Relaxed structures from a DFT study of AsH3 adsorbed on amorphous SiO2 with 4.1 OH per nm²

They can include metastable forms and reference structures, such as a clean host or a free molecule. Learned potentials proposed many of the starting structures, and made any amorphous part.

A slab (AsH15O60Si29), relaxed in r2SCAN+rVV10 with the first 34 atoms held:
105
Lattice="12.0481 0 0 -0.1842 12.0409 0 0 0 28" pbc="T T F"
H 6.495 8.504 5
H 1.397 2.37 5.221
H 5.891 4.253 5.189
H 11.44 11.547 5.236
O 0.269 11.591 5.618
O 0.771 2.226 5.933
O 8.161 3.645 6.092
H 10.633 4.226 6.212
Si 6.606 3.958 6.436
Si 6.571 8.685 6.449
Si 0.771 0.764 6.654
O 7.192 10.182 6.744
H 2.94 4.14 6.884
Si 9.444 3.98 7.027
O 5.941 2.668 7.147
O 7.549 7.546 7.092
O 5.076 8.57 7.086
O 2.237 0.405 7.21
O 6.488 5.182 7.481
O 9.145 0.083 7.704
O 11.695 0.874 7.784
O 9.067 5.368 7.81
O 3.884 10.753 7.875
O 9.703 2.679 7.951
Si 7.654 6.183 7.968
Si 7.948 10.878 8
Si 3.326 0.06 8.346
Si 10.2 1.178 8.301
Si 4.285 9.267 8.312
O 8.806 9.659 8.647
O 2.967 8.441 8.835
O 6.863 11.426 9.101
O 5.329 9.28 9.562
O 2.308 11.819 9.685
Si 3.019 4.298 8.329
O 3.021 5.894 8.456
O 4.471 1.164 8.661
Si 5.368 2.514 8.669
O 4.385 3.745 8.989
O 1.806 3.602 9.153
O 7.32 6.42 9.535
Si 2.854 7.019 9.571
O 6.532 2.623 9.808
O 10.354 1.097 9.902
Si 9.195 9.472 10.215
O 1.411 6.777 10.276
O 11.73 3.28 10.549
O 10.68 9.997 10.499
O 4.135 7.029 10.578
Si 1.297 3.313 10.665
O 8.999 7.959 10.714
Si 7.107 11.492 10.705
O 9.045 3.18 10.782
Si 10.455 2.364 10.916
Si 4.961 8.403 10.912
O 7.969 0.861 11.033
Si 7.61 2.434 11.01
Si 7.654 7.081 10.966
Si 2.008 0.28 11.139
O 8.177 10.36 11.104
O 1.949 1.915 11.208
O 0.331 11.786 11.372
O 6.407 7.999 11.491
O 1.694 4.568 11.651
Si 1.178 6.12 11.746
O 5.863 11.328 11.726
O 3.965 9.261 11.846
Si 11.427 10.573 11.81
O 7.937 6.046 12.166
O 11.714 6.144 12.343
O 2.76 11.626 12.271
O 10.737 1.828 12.406
O 0.234 9.315 12.356
O 7.126 2.756 12.52
O 1.966 7.171 12.716
O 10.367 11.22 12.88
Si 3.368 10.277 12.957
Si 1.171 8.451 13.366
Si 5.951 11.279 13.378
Si 10.303 0.698 13.469
H 8.002 10.387 13.456
Si 8.241 6.451 13.726
O 9.699 7.194 13.742
O 8.748 0.941 13.807
Si 11.189 6.603 13.836
Si 7.383 1.854 13.875
H 1.87 2.067 13.893
O 2.28 9.498 13.882
O 7.131 10.261 13.853
O 4.57 10.68 13.937
O 6.227 0.729 13.955
H 7.017 8.315 14.139
O 7.106 7.379 14.371
O 0.145 7.76 14.418
O 8.372 5.098 14.619
H 3.152 3.676 14.696
O 11.255 0.938 14.76
As 1.721 3.219 14.848
O 11.103 5.319 14.828
H 11.85 4.693 14.872
H 9.288 4.928 14.903
H 7.562 3.7 15.068
O 7.308 2.762 15.182
H 11.111 0.406 15.545
H 2.006 2.383 16.072

A slab (AsH15O60Si29), relaxed in r2SCAN+rVV10 with the first 34 atoms held:
105
Lattice="12.0481 0 0 -0.1842 12.0409 0 0 0 28" pbc="T T F"
H 6.495 8.504 5
H 1.397 2.37 5.221
H 5.891 4.253 5.189
H 11.44 11.547 5.236
O 0.269 11.591 5.618
O 0.771 2.226 5.933
O 8.161 3.645 6.092
H 10.633 4.226 6.212
Si 6.606 3.958 6.436
Si 6.571 8.685 6.449
Si 0.771 0.764 6.654
O 7.192 10.182 6.744
H 2.94 4.14 6.884
Si 9.444 3.98 7.027
O 5.941 2.668 7.147
O 7.549 7.546 7.092
O 5.076 8.57 7.086
O 2.237 0.405 7.21
O 6.488 5.182 7.481
O 9.145 0.083 7.704
O 11.695 0.874 7.784
O 9.067 5.368 7.81
O 3.884 10.753 7.875
O 9.703 2.679 7.951
Si 7.654 6.183 7.968
Si 7.948 10.878 8
Si 3.326 0.06 8.346
Si 10.2 1.178 8.301
Si 4.285 9.267 8.312
O 8.806 9.659 8.647
O 2.967 8.441 8.835
O 6.863 11.426 9.101
O 5.329 9.28 9.562
O 2.308 11.819 9.685
Si 3.018 4.298 8.328
O 3.021 5.894 8.456
O 4.471 1.164 8.66
Si 5.367 2.514 8.669
O 4.385 3.745 8.989
O 1.806 3.602 9.153
O 7.32 6.42 9.535
Si 2.854 7.019 9.571
O 6.532 2.623 9.807
O 10.354 1.097 9.903
Si 9.194 9.472 10.216
O 1.411 6.777 10.275
O 11.73 3.28 10.549
O 10.679 9.999 10.501
O 4.135 7.029 10.578
Si 1.297 3.313 10.664
O 8.999 7.959 10.714
Si 7.106 11.492 10.705
O 9.044 3.18 10.782
Si 10.454 2.364 10.916
Si 4.96 8.403 10.912
O 7.968 0.862 11.033
Si 7.609 2.435 11.009
Si 7.654 7.082 10.966
Si 2.008 0.28 11.139
O 8.176 10.36 11.105
O 1.949 1.915 11.208
O 0.331 11.786 11.373
O 6.407 7.999 11.491
O 1.694 4.568 11.651
Si 1.178 6.12 11.745
O 5.862 11.329 11.725
O 3.965 9.26 11.846
Si 11.425 10.574 11.812
O 7.936 6.047 12.167
O 11.713 6.144 12.342
O 2.76 11.626 12.27
O 10.736 1.829 12.407
O 0.231 9.316 12.359
O 7.124 2.758 12.518
O 1.965 7.172 12.714
O 10.366 11.223 12.882
Si 3.367 10.277 12.957
Si 1.169 8.451 13.367
Si 5.949 11.281 13.378
Si 10.3 0.701 13.471
H 8.001 10.391 13.458
Si 8.24 6.454 13.727
O 9.699 7.194 13.743
O 8.743 0.942 13.806
Si 11.189 6.601 13.836
Si 7.379 1.856 13.874
H 1.865 2.06 13.888
O 2.279 9.498 13.882
O 7.131 10.264 13.853
O 4.569 10.679 13.937
O 6.223 0.731 13.953
H 7.017 8.32 14.138
O 7.106 7.383 14.37
O 0.145 7.757 14.418
O 8.368 5.101 14.621
H 3.144 3.667 14.698
O 11.247 0.943 14.765
As 1.713 3.209 14.846
O 11.101 5.316 14.826
H 11.846 4.688 14.868
H 9.284 4.928 14.903
H 7.558 3.703 15.066
O 7.304 2.764 15.18
H 11.078 0.437 15.561
H 1.994 2.369 16.067

A slab (AsH15O60Si29), relaxed in r2SCAN+rVV10 with the first 34 atoms held:
105
Lattice="12.0481 0 0 -0.1842 12.0409 0 0 0 28" pbc="T T F"
H 6.495 8.504 5
H 1.397 2.37 5.221
H 5.891 4.253 5.189
H 11.44 11.547 5.236
O 0.269 11.591 5.618
O 0.771 2.226 5.933
O 8.161 3.645 6.092
H 10.633 4.226 6.212
Si 6.606 3.958 6.436
Si 6.571 8.685 6.449
Si 0.771 0.764 6.654
O 7.192 10.182 6.744
H 2.94 4.14 6.884
Si 9.444 3.98 7.027
O 5.941 2.668 7.147
O 7.549 7.546 7.092
O 5.076 8.57 7.086
O 2.237 0.405 7.21
O 6.488 5.182 7.481
O 9.145 0.083 7.704
O 11.695 0.874 7.784
O 9.067 5.368 7.81
O 3.884 10.753 7.875
O 9.703 2.679 7.951
Si 7.654 6.183 7.968
Si 7.948 10.878 8
Si 3.326 0.06 8.346
Si 10.2 1.178 8.301
Si 4.285 9.267 8.312
O 8.806 9.659 8.647
O 2.967 8.441 8.835
O 6.863 11.426 9.101
O 5.329 9.28 9.562
O 2.308 11.819 9.685
Si 3.019 4.298 8.329
O 3.02 5.894 8.456
O 4.471 1.164 8.661
Si 5.368 2.514 8.669
O 4.385 3.746 8.989
O 1.807 3.601 9.154
O 7.32 6.42 9.535
Si 2.854 7.019 9.571
O 6.532 2.623 9.808
O 10.354 1.097 9.902
Si 9.195 9.472 10.215
O 1.411 6.778 10.277
O 11.73 3.28 10.55
O 10.681 9.997 10.499
O 4.136 7.029 10.578
Si 1.298 3.313 10.665
O 9 7.959 10.714
Si 7.107 11.492 10.705
O 9.045 3.18 10.782
Si 10.455 2.364 10.916
Si 4.961 8.403 10.912
O 7.969 0.861 11.032
Si 7.61 2.434 11.01
Si 7.654 7.081 10.966
Si 2.009 0.28 11.139
O 8.177 10.36 11.104
O 1.95 1.915 11.208
O 0.332 11.786 11.372
O 6.407 7.999 11.491
O 1.695 4.568 11.651
Si 1.179 6.12 11.746
O 5.864 11.329 11.726
O 3.965 9.261 11.847
Si 11.427 10.572 11.81
O 7.937 6.047 12.167
O 11.714 6.144 12.344
O 2.761 11.626 12.27
O 10.738 1.827 12.407
O 0.235 9.315 12.355
O 7.127 2.756 12.52
O 1.967 7.171 12.717
O 10.368 11.219 12.88
Si 3.368 10.277 12.957
Si 1.171 8.451 13.366
Si 5.952 11.28 13.379
Si 10.304 0.697 13.469
H 8.002 10.387 13.456
Si 8.241 6.453 13.727
O 9.7 7.195 13.743
O 8.748 0.939 13.806
Si 11.19 6.603 13.837
Si 7.384 1.854 13.875
H 1.868 2.069 13.887
O 2.28 9.498 13.883
O 7.132 10.261 13.853
O 4.57 10.68 13.937
O 6.228 0.729 13.955
H 7.018 8.318 14.139
O 7.106 7.382 14.371
O 0.145 7.761 14.418
O 8.371 5.101 14.621
H 3.145 3.671 14.712
O 11.256 0.936 14.76
O 11.103 5.32 14.83
As 1.713 3.213 14.851
H 11.848 4.693 14.873
H 9.287 4.93 14.905
H 7.565 3.7 15.067
O 7.312 2.762 15.182
H 11.114 0.401 15.543
H 1.989 2.367 16.069

A slab (H12O60Si29), relaxed in r2SCAN+rVV10 with the first 34 atoms held:
101
Lattice="12.0481 0 0 -0.1842 12.0409 0 0 0 28" pbc="T T F"
H 6.495 8.504 5
H 1.397 2.37 5.221
H 5.891 4.253 5.189
H 11.44 11.547 5.236
O 0.269 11.591 5.618
O 0.771 2.226 5.933
O 8.161 3.645 6.092
H 10.633 4.226 6.212
Si 6.606 3.958 6.436
Si 6.571 8.685 6.449
Si 0.771 0.764 6.654
O 7.192 10.182 6.744
H 2.94 4.14 6.884
Si 9.444 3.98 7.027
O 5.941 2.668 7.147
O 7.549 7.546 7.092
O 5.076 8.57 7.086
O 2.237 0.405 7.21
O 6.488 5.182 7.481
O 9.145 0.083 7.704
O 11.695 0.874 7.784
O 9.067 5.368 7.81
O 3.884 10.753 7.875
O 9.703 2.679 7.951
Si 7.654 6.183 7.968
Si 7.948 10.878 8
Si 3.326 0.06 8.346
Si 10.2 1.178 8.301
Si 4.285 9.267 8.312
O 8.806 9.659 8.647
O 2.967 8.441 8.835
O 6.863 11.426 9.101
O 5.329 9.28 9.562
O 2.308 11.819 9.685
Si 3.017 4.295 8.329
O 3.014 5.891 8.455
O 4.471 1.165 8.66
Si 5.368 2.515 8.67
O 4.387 3.748 8.987
O 1.81 3.594 9.158
O 7.323 6.419 9.536
Si 2.854 7.018 9.569
O 6.53 2.623 9.811
O 10.353 1.095 9.902
Si 9.197 9.472 10.215
O 1.41 6.78 10.276
O 11.731 3.279 10.548
O 10.684 9.995 10.5
O 4.136 7.026 10.574
Si 1.299 3.308 10.67
O 9.002 7.96 10.715
Si 7.108 11.491 10.704
O 9.043 3.181 10.775
Si 10.453 2.365 10.912
Si 4.961 8.4 10.91
O 7.967 0.861 11.034
Si 7.61 2.434 11.011
Si 7.656 7.082 10.966
Si 2.012 0.279 11.143
O 8.181 10.362 11.103
O 1.947 1.913 11.218
O 0.337 11.778 11.374
O 6.408 7.997 11.49
O 1.691 4.567 11.651
Si 1.181 6.118 11.742
O 5.865 11.321 11.725
O 3.965 9.253 11.847
Si 11.429 10.57 11.812
O 7.942 6.05 12.17
O 11.717 6.136 12.348
O 2.767 11.62 12.268
O 10.728 1.83 12.403
O 0.228 9.307 12.363
O 7.137 2.756 12.524
O 1.967 7.168 12.715
O 10.371 11.217 12.884
Si 3.373 10.274 12.956
Si 1.176 8.449 13.367
Si 5.956 11.275 13.377
Si 10.31 0.698 13.47
H 8.014 10.401 13.471
Si 8.238 6.458 13.731
O 8.753 0.932 13.809
Si 11.198 6.602 13.836
O 9.706 7.181 13.758
O 6.233 0.725 13.95
Si 7.391 1.848 13.876
O 2.283 9.496 13.882
O 7.138 10.258 13.851
O 4.577 10.671 13.936
H 7.028 8.337 14.132
O 7.113 7.4 14.368
O 0.155 7.751 14.423
O 8.347 5.107 14.631
O 11.271 0.954 14.748
O 11.113 5.315 14.838
H 11.848 4.705 14.925
H 9.252 4.924 14.93
H 7.54 3.695 15.073
O 7.321 2.75 15.187
H 11.202 0.378 15.51
